Relaxed structures: Fm-3m KF(100) on I4/mmm K2HgO2(001)

1 cell of KF(100) on 1 of K2HgO2(001), with [01-1] along [010]; the film is strained by +3.4% and +3.4% in the plane and −1.0% along its normal. The learned potential PET-MAD placed the film on the substrate, for up to three pairs of terminations. DFT then relaxed up to 6 Å on each side of the interface, with the rest of the substrate held and the rest of the film rigid, and the same atoms of each slab alone.

The interface (7 F, 3 Hg, 13 K and 6 O atoms), relaxed in r2SCAN+rVV10:
29
Lattice="3.856 0 0 0 3.856 0 0 0 50.4" pbc="T T F"
K 1.935 1.931 6.794
O 0.008 0.003 7.215
Hg 0.004 0.003 9.19
O 3.851 3.855 11.161
K 1.928 1.928 11.546
K 0 0 13.785
O 1.928 1.928 14.176
Hg 1.928 1.928 16.163
O 1.928 1.928 18.149
K 0 0 18.54
K 1.928 1.928 20.779
O 0.001 0.001 21.179
Hg 0.008 3.849 23.147
O 0.015 3.842 25.115
K 1.942 1.915 25.418
K 0.022 3.839 27.871
F 1.952 1.912 27.954
K 1.959 1.911 30.531
F 0.031 3.839 30.511
F 1.964 1.91 33.139
K 0.035 3.838 33.139
K 1.964 1.91 35.75
F 0.035 3.838 35.75
F 1.964 1.91 38.361
K 0.035 3.838 38.361
K 1.973 1.918 40.978
F 0.034 3.84 40.99
F 1.963 1.908 43.573
K 0.036 3.838 43.593

The strained slab of Fm-3m KF(100) alone (7 F and 7 K atoms), relaxed in r2SCAN+rVV10:
14
Lattice="3.856 0 0 0 3.856 0 0 0 28.8" pbc="T T F"
F 1.968 1.909 6.576
K 0.04 3.837 6.558
K 1.968 1.909 9.176
F 0.039 3.838 9.166
F 1.968 1.909 11.788
K 0.04 3.837 11.788
K 1.968 1.909 14.399
F 0.04 3.837 14.399
F 1.968 1.909 17.011
K 0.04 3.837 17.011
K 1.978 1.917 19.627
F 0.038 3.839 19.64
F 1.968 1.907 22.222
K 0.04 3.837 22.242
